Relaxed surfaces of Hg3Te8Na16 (R-3m)

Miller indices refer to the conventional cell with roughly a = 5.3 Å, c = 102.8 Å. A slab's termination, or an adsorbate's site, needn't be the most stable one. Unless it was free, the lattice is the bulk crystal's, which may come from another functional.

A (0001) slab (3 Hg, 16 Na and 8 Te atoms), relaxed in r2SCAN with the first 20 atoms held:
27
Lattice="5.239 0 0 -2.6195 4.5371 0 0 0 47.962" pbc="T T F"
Hg 2.62 1.512 11.884
Na 0 3.025 13.01
Te 0 0 14.135
Na 2.62 1.512 15.268
Hg 0 3.025 16.359
Na 0 0 17.551
Te 2.62 1.512 18.65
Na 0 3.025 19.68
Na 2.62 1.512 21.801
Te 0 3.025 22.817
Na 0 0 23.833
Na 0 3.025 25.958
Te 0 0 26.973
Na 2.62 1.512 27.989
Na 0 0 30.113
Te 2.62 1.512 31.13
Na 0 3.025 32.145
Na 2.62 1.512 34.27
Te 0 3.025 35.285
Na 0 0 36.302
Hg 0 0 7.008
Na 2.62 1.512 8.617
Te 0 3.025 9.605
Na 0 0 10.743
Na 0 3.025 38.402
Te 0 0 39.466
Na 2.62 1.512 40.277

A (0001) slab (6 Hg, 32 Na and 16 Te atoms), relaxed in r2SCAN:
54
Lattice="5.239 0 0 0 9.0743 0 0 0 49.1538" pbc="T T F"
Hg 0 0 7.113
Na 2.62 1.533 8.677
Na 0 6.044 8.684
Te 0 3.037 9.616
Te 2.62 7.562 9.622
Na 0 0.01 10.785
Na 2.62 4.539 10.78
Hg 2.62 1.52 11.928
Hg 0 6.054 11.916
Na 0 3.033 13.036
Na 2.62 7.564 13.036
Te 0 0.006 14.17
Te 2.62 4.541 14.17
Na 2.62 1.517 15.212
Na 0 6.054 15.208
Na 0 0.004 17.323
Na 2.62 4.54 17.323
Te 2.62 1.516 18.344
Te 0 6.053 18.343
Na 0 3.028 19.359
Na 2.62 7.565 19.358
Na 2.62 1.514 21.484
Na 0 6.051 21.483
Te 0 3.026 22.499
Te 2.62 7.563 22.499
Na 0 0.001 23.515
Na 2.62 4.538 23.515
Na 0 3.024 25.639
Na 2.62 7.561 25.639
Te 2.62 4.536 26.655
Te 0 9.073 26.655
Na 2.62 1.511 27.67
Na 0 6.048 27.671
Na 2.62 4.534 29.795
Na 0 9.071 29.795
Te 2.62 1.509 30.809
Te 0 6.046 30.811
Na 0 3.021 31.831
Na 2.62 7.559 31.831
Na 2.62 1.508 33.942
Na 0 6.045 33.946
Te 0 3.019 34.983
Te 2.62 7.558 34.984
Na 2.62 4.535 36.117
Na 0 9.066 36.118
Hg 2.62 1.504 37.225
Hg 0 6.045 37.238
Na 0 3.015 38.369
Na 2.62 7.56 38.374
Te 2.62 4.538 39.532
Te 0 9.062 39.537
Na 2.62 1.492 40.477
Na 0 6.055 40.469
Hg 0 3.025 42.04

A (0 1 -1 11) slab (9 Hg, 48 Na and 24 Te atoms), relaxed in r2SCAN with the first 39 atoms held:
81
Lattice="5.239 0 0 2.6195 38.152 0 0 0 29.1143" pbc="T T F"
Na 5.239 8.924 11.734
Te 2.62 19.298 11.719
Na 5.239 29.755 11.744
Hg 5.239 2.708 12.083
Na 2.62 13.324 12.186
Te 5.239 23.697 12.17
Na 2.62 34.501 12.363
Na 5.239 17.723 12.637
Te 2.62 28.107 12.626
Na 2.62 1.066 12.968
Na 2.62 22.124 13.088
Te 5.239 32.829 13.234
Na 5.239 5.696 13.531
Na 5.239 26.521 13.538
Te 2.62 37.54 13.836
Na 2.62 10.093 13.981
Na 2.62 31.151 14.101
Te 2.62 4.11 14.443
Na 5.239 14.493 14.433
Na 5.239 35.867 14.706
Te 5.239 8.52 14.899
Na 2.62 18.892 14.884
Hg 5.239 29.509 14.986
Na 5.239 2.461 15.325
Na 5.239 23.293 15.335
Te 2.62 12.919 15.35
Hg 2.62 34.195 15.576
Na 2.62 6.946 15.817
Te 5.239 17.319 15.802
Na 2.62 27.777 15.827
Hg 2.62 0.729 16.166
Na 5.239 11.346 16.269
Te 2.62 21.719 16.253
Na 5.239 32.523 16.446
Na 2.62 15.745 16.72
Te 5.239 26.128 16.709
Na 2.62 37.24 17.051
Na 5.239 20.145 17.171
Te 2.62 30.851 17.317
Hg 5.239 0.327 6.997
Hg 2.62 4.827 7.546
Na 5.239 36.734 8.319
Na 5.239 3.163 8.919
Te 2.62 35.104 9.154
Na 2.62 7.622 9.6
Te 2.62 1.508 9.653
Na 5.239 33.644 9.978
Na 5.239 12.021 10.11
Te 5.239 6.054 10.314
Hg 2.62 31.585 10.525
Na 2.62 16.43 10.565
Na 2.62 37.959 10.579
Te 2.62 10.472 10.822
Na 5.239 20.832 11.011
Na 2.62 4.411 11.227
Te 5.239 14.884 11.27
Na 2.62 25.24 11.45
Hg 5.239 36.345 11.555
Na 2.62 3.635 17.612
Na 2.62 24.492 17.613
Na 5.239 8.102 18.013
Te 5.239 35.486 18.021
Na 5.239 29.226 18.066
Na 2.62 12.522 18.46
Te 5.239 2.002 18.582
Na 2.62 33.826 18.665
Te 2.62 6.503 18.946
Na 5.239 16.912 18.91
Na 2.62 0.333 19.254
Te 5.239 10.934 19.4
Na 2.62 21.286 19.366
Hg 2.62 27.548 19.521
Na 5.239 4.939 19.65
Na 5.239 25.422 19.82
Te 2.62 15.336 19.852
Na 2.62 9.386 20.088
Te 5.239 19.706 20.301
Na 5.239 13.799 20.552
Te 2.62 24.062 20.723
Na 2.62 18.185 21.013
Na 5.239 22.517 21.522

A (01-15) slab (9 Hg, 48 Na and 24 Te atoms), relaxed in r2SCAN:
81
Lattice="5.239 0 0 2.6195 35.1567 0 0 0 29.0734" pbc="T T F"
Na 5.239 28.098 7.584
Hg 2.62 33.266 8.012
Te 5.239 31.2 8.219
Na 2.62 23.608 8.341
Te 2.62 26.673 8.668
Na 5.239 34.319 8.781
Na 5.239 19.225 8.942
Hg 2.62 2.603 9.034
Na 2.62 29.928 9.33
Na 2.62 14.8 9.443
Te 5.239 22.275 9.429
Na 5.239 10.359 9.927
Te 2.62 17.855 9.952
Na 5.239 25.402 10.025
Na 2.62 5.925 10.342
Te 5.239 13.416 10.437
Na 2.62 20.949 10.681
Hg 5.239 28.594 10.708
Na 5.239 1.314 10.819
Te 2.62 8.965 10.923
Na 5.239 16.508 11.189
Te 5.239 4.484 11.325
Na 5.239 31.774 11.287
Na 2.62 12.066 11.676
Te 5.239 35.015 11.81
Na 2.62 27.121 11.851
Na 5.239 7.615 12.157
Na 5.239 22.647 12.554
Te 2.62 30.43 12.612
Na 2.62 3.11 12.653
Na 2.62 18.223 13.088
Na 2.62 33.613 13.198
Te 5.239 25.715 13.268
Na 5.239 13.783 13.577
Te 2.62 21.312 13.808
Na 5.239 29.012 13.868
Hg 5.239 1.687 14.001
Na 2.62 9.337 14.068
Te 5.239 16.873 14.295
Na 2.62 24.38 14.504
Hg 5.239 32.229 14.537
Na 5.239 4.921 14.569
Te 2.62 12.428 14.778
Na 5.239 19.964 15.006
Hg 2.62 27.614 15.072
Na 2.62 0.289 15.206
Te 5.239 7.99 15.266
Na 2.62 15.519 15.496
Te 2.62 3.587 15.806
Na 2.62 30.845 15.876
Na 5.239 11.078 15.986
Na 5.239 26.192 16.42
Na 2.62 6.654 16.519
Te 2.62 34.028 16.461
Na 2.62 21.686 16.917
Na 5.239 2.18 17.223
Te 5.239 29.444 17.264
Na 5.239 17.235 17.398
Te 2.62 24.817 17.748
Na 5.239 32.684 17.786
Na 2.62 12.793 17.885
Te 5.239 20.336 18.15
Na 2.62 27.988 18.255
Hg 2.62 0.707 18.365
Na 5.239 8.352 18.392
Te 2.62 15.885 18.636
Na 5.239 23.377 18.731
Na 2.62 3.899 19.048
Te 5.239 11.446 19.121
Na 2.62 18.943 19.146
Te 2.62 7.027 19.644
Na 5.239 14.501 19.63
Na 2.62 34.53 19.743
Hg 5.239 26.698 20.039
Na 2.62 10.077 20.131
Na 5.239 30.139 20.293
Te 5.239 2.628 20.405
Na 5.239 5.693 20.732
Te 5.239 33.258 20.854
Hg 2.62 31.192 21.061
Na 2.62 1.204 21.49
